Relaxed structures: P63mc MoN(10-10) on P-6m2 MoC(10-10)

1 cell of MoN(10-10) on 4 of MoC(10-10), with [0001] along [0001]; the film is strained by +1.5% and +0.0% in the plane and −0.5% along its normal. The learned potential PET-MAD placed the film on the substrate, for up to three pairs of terminations. DFT then relaxed up to 6 Å on each side of the interface, with the rest of the substrate held and the rest of the film rigid, and the same atoms of each slab alone.

The interface (20 C, 44 Mo and 24 N atoms), relaxed in r2SCAN+rVV10:
88
Lattice="5.6394 0 0 0 5.8175 0 0 0 40.32" pbc="T T F"
Mo 2.819 2.904 7.32
Mo 5.639 2.904 7.32
Mo 2.819 5.813 7.32
Mo 5.639 5.813 7.32
C 1.408 1.449 8.02
C 4.228 1.449 8.02
C 1.408 4.358 8.02
C 4.228 4.358 8.02
Mo 2.819 1.454 9.744
Mo 5.639 1.454 9.744
Mo 2.819 4.363 9.744
Mo 5.639 4.363 9.744
C 1.405 0 10.588
C 4.225 0 10.588
C 1.405 2.909 10.588
C 4.225 2.909 10.588
Mo 0 0 12.263
Mo 2.82 0 12.263
Mo 0 2.909 12.263
Mo 2.82 2.909 12.263
C 1.41 1.454 13.103
C 4.229 1.454 13.103
C 1.41 4.363 13.103
C 4.229 4.363 13.103
Mo 0.004 1.455 14.757
Mo 2.819 1.454 14.79
Mo 0.003 4.363 14.757
Mo 2.818 4.363 14.791
C 1.421 0 15.627
C 4.212 0 15.577
C 1.423 2.908 15.627
C 4.213 2.908 15.578
Mo 0.011 0.003 17.224
Mo 0.016 2.907 17.226
Mo 2.828 2.909 17.359
Mo 2.826 5.816 17.362
C 4.311 1.457 17.799
C 4.313 4.361 17.79
C 1.271 1.449 18.265
C 1.266 4.371 18.257
N 3.389 2.917 19.505
N 3.446 5.809 19.511
Mo 5.018 1.459 19.704
Mo 5.044 4.356 19.684
Mo 2.15 1.438 20.283
Mo 2.127 4.444 20.275
N 0.601 2.909 20.834
N 0.556 5.809 20.84
N 3.687 1.444 21.787
N 3.501 4.354 21.815
Mo 2.097 0.059 22.489
Mo 2.104 2.818 22.504
Mo 4.935 3.068 22.608
Mo 4.931 5.684 22.63
N 0.619 1.441 23.362
N 0.829 4.359 23.384
N 3.536 2.904 24.205
N 3.458 5.814 24.209
Mo 2.112 1.509 24.907
Mo 4.929 4.415 24.895
Mo 4.932 1.391 25.15
Mo 2.109 4.304 25.165
N 0.752 0.004 25.84
N 0.665 2.897 25.84
N 3.396 1.445 26.689
N 3.663 4.354 26.678
Mo 4.958 0.15 27.495
Mo 4.938 2.756 27.51
Mo 2.117 3.055 27.486
Mo 2.139 5.663 27.503
N 0.837 1.454 28.33
N 0.593 4.363 28.33
N 3.484 2.905 29.17
N 3.581 5.811 29.17
Mo 4.937 1.52 29.95
Mo 4.896 4.292 30.049
Mo 2.136 4.427 29.959
Mo 2.176 1.382 30.053
N 0.763 2.901 30.739
N 0.667 5.812 30.74
N 3.575 1.436 31.827
N 3.493 4.346 31.833
Mo 2.046 0.05 32.288
Mo 2.025 2.813 32.312
Mo 5.026 2.956 32.286
Mo 5.05 5.717 32.314
N 0.67 1.432 33.041
N 0.754 4.342 33.041

The strained slab of P63mc MoN(10-10) alone (24 Mo and 24 N atoms), relaxed in r2SCAN+rVV10:
48
Lattice="5.6394 0 0 0 5.8175 0 0 0 26.88" pbc="T T F"
N 3.611 0.014 6.661
N 3.493 2.923 6.661
Mo 2.182 1.39 7.43
Mo 4.866 1.643 7.351
Mo 4.924 4.296 7.428
Mo 2.241 4.55 7.353
N 0.655 0.023 7.962
N 0.811 2.932 7.966
N 3.646 1.374 8.975
N 3.46 4.282 8.976
Mo 2.127 0.02 9.67
Mo 2.131 2.745 9.732
Mo 4.978 2.929 9.673
Mo 4.976 5.655 9.731
N 0.624 1.385 10.545
N 0.847 4.294 10.546
N 3.601 2.885 11.389
N 3.503 5.794 11.387
Mo 2.142 1.489 12.086
Mo 4.958 4.396 12.075
Mo 4.962 1.372 12.33
Mo 2.138 4.285 12.344
N 0.694 2.878 13.02
N 0.781 5.802 13.02
N 3.425 1.426 13.868
N 3.692 4.334 13.858
Mo 4.988 0.13 14.675
Mo 4.967 2.736 14.69
Mo 2.147 3.036 14.665
Mo 2.168 5.644 14.682
N 0.866 1.434 15.51
N 0.622 4.344 15.509
N 3.61 5.792 16.35
N 3.513 2.886 16.35
Mo 4.966 1.501 17.13
Mo 2.165 4.408 17.138
Mo 2.205 1.362 17.233
Mo 4.925 4.273 17.228
N 0.792 2.882 17.919
N 0.696 5.793 17.919
N 3.604 1.417 19.007
N 3.523 4.327 19.013
Mo 2.076 0.03 19.468
Mo 2.055 2.794 19.492
Mo 5.055 2.937 19.466
Mo 5.08 5.698 19.493
N 0.699 1.413 20.22
N 0.784 4.322 20.22

The interface (20 C, 44 Mo and 24 N atoms), relaxed in r2SCAN+rVV10:
88
Lattice="5.6394 0 0 0 5.8175 0 0 0 40.32" pbc="T T F"
Mo 2.819 2.904 7.319
Mo 5.639 2.904 7.319
Mo 2.819 5.813 7.319
Mo 5.639 5.813 7.319
C 1.408 1.449 8.018
C 4.228 1.449 8.018
C 1.408 4.358 8.018
C 4.228 4.358 8.018
Mo 2.819 1.454 9.743
Mo 5.639 1.454 9.743
Mo 2.819 4.363 9.743
Mo 5.639 4.363 9.743
C 1.405 0 10.586
C 4.225 0 10.586
C 1.405 2.909 10.586
C 4.225 2.909 10.586
Mo 0 0 12.262
Mo 2.82 0 12.262
Mo 0 2.909 12.262
Mo 2.82 2.909 12.262
C 1.41 1.454 13.102
C 4.229 1.454 13.102
C 1.41 4.363 13.102
C 4.229 4.363 13.102
Mo 2.821 1.454 14.789
Mo 5.637 1.455 14.756
Mo 2.821 4.363 14.79
Mo 5.637 4.363 14.757
C 1.429 0.001 15.575
C 4.219 0 15.625
C 1.427 2.908 15.577
C 4.216 2.908 15.626
Mo 5.627 0.002 17.224
Mo 5.621 2.907 17.226
Mo 2.809 2.91 17.356
Mo 2.812 5.816 17.359
C 1.327 1.456 17.797
C 1.326 4.362 17.781
C 4.369 1.444 18.266
C 4.379 4.371 18.261
N 2.259 2.918 19.493
N 2.2 5.803 19.503
Mo 0.634 1.46 19.707
Mo 0.605 4.356 19.677
Mo 3.506 1.417 20.273
Mo 3.518 4.422 20.285
N 5.05 2.912 20.835
N 5.088 5.813 20.836
N 1.979 1.463 21.784
N 2.104 4.363 21.799
Mo 3.536 0.058 22.447
Mo 3.532 2.855 22.532
Mo 0.709 3.034 22.597
Mo 0.723 5.73 22.679
N 4.96 1.446 23.358
N 4.858 4.379 23.377
N 2.059 2.896 24.193
N 2.255 5.804 24.209
Mo 0.731 1.29 25.026
Mo 3.55 1.594 25.018
Mo 3.529 4.2 25.033
Mo 0.709 4.5 25.009
N 5.074 2.901 25.841
N 4.806 5.81 25.83
N 2.158 1.434 26.68
N 2.079 4.359 26.679
Mo 0.704 0.045 27.369
Mo 3.52 2.951 27.358
Mo 0.7 2.84 27.627
Mo 3.524 5.745 27.612
N 4.888 1.439 28.322
N 4.979 4.347 28.322
N 2.226 2.885 29.158
N 2.004 5.795 29.161
Mo 3.487 1.325 29.99
Mo 0.726 1.542 29.967
Mo 0.746 4.232 29.992
Mo 3.504 4.452 29.967
N 4.842 2.887 30.735
N 5.028 5.795 30.736
N 2.087 1.424 31.839
N 2.141 4.333 31.836
Mo 3.578 0.008 32.238
Mo 0.649 2.919 32.243
Mo 3.656 2.812 32.351
Mo 0.576 5.726 32.353
N 4.963 1.41 33.035
N 4.904 4.32 33.036

The strained slab of P63mc MoN(10-10) alone (24 Mo and 24 N atoms), relaxed in r2SCAN+rVV10:
48
Lattice="5.6394 0 0 0 5.8175 0 0 0 26.88" pbc="T T F"
N 2.129 2.868 6.658
N 2.041 5.777 6.658
Mo 3.427 1.292 7.416
Mo 0.747 1.569 7.407
Mo 0.743 4.2 7.416
Mo 3.421 4.477 7.408
N 4.818 2.875 7.931
N 4.991 5.784 7.932
N 2.061 1.396 8.972
N 2.107 4.306 8.973
Mo 0.666 2.889 9.663
Mo 3.503 5.798 9.659
Mo 3.514 2.82 9.76
Mo 0.653 5.731 9.761
N 4.928 1.398 10.547
N 4.877 4.302 10.546
N 1.961 2.863 11.383
N 2.21 5.772 11.38
Mo 0.689 1.261 12.21
Mo 3.508 1.565 12.203
Mo 3.487 4.171 12.218
Mo 0.667 4.471 12.193
N 5.032 2.872 13.025
N 4.764 5.781 13.014
N 2.116 1.405 13.864
N 2.038 4.33 13.864
Mo 3.478 2.922 14.542
Mo 0.662 0.015 14.553
Mo 0.658 2.811 14.811
Mo 3.482 5.716 14.796
N 4.846 1.41 15.506
N 4.937 4.318 15.506
N 2.184 2.856 16.342
N 1.962 5.766 16.345
Mo 3.445 1.296 17.174
Mo 0.684 1.512 17.152
Mo 0.704 4.203 17.177
Mo 3.462 4.423 17.151
N 4.8 2.858 17.919
N 4.986 5.766 17.92
N 2.045 1.394 19.023
N 2.099 4.303 19.02
Mo 0.607 2.89 19.428
Mo 3.536 5.796 19.423
Mo 3.614 2.783 19.535
Mo 0.534 5.697 19.537
N 4.921 1.381 20.219
N 4.862 4.291 20.22
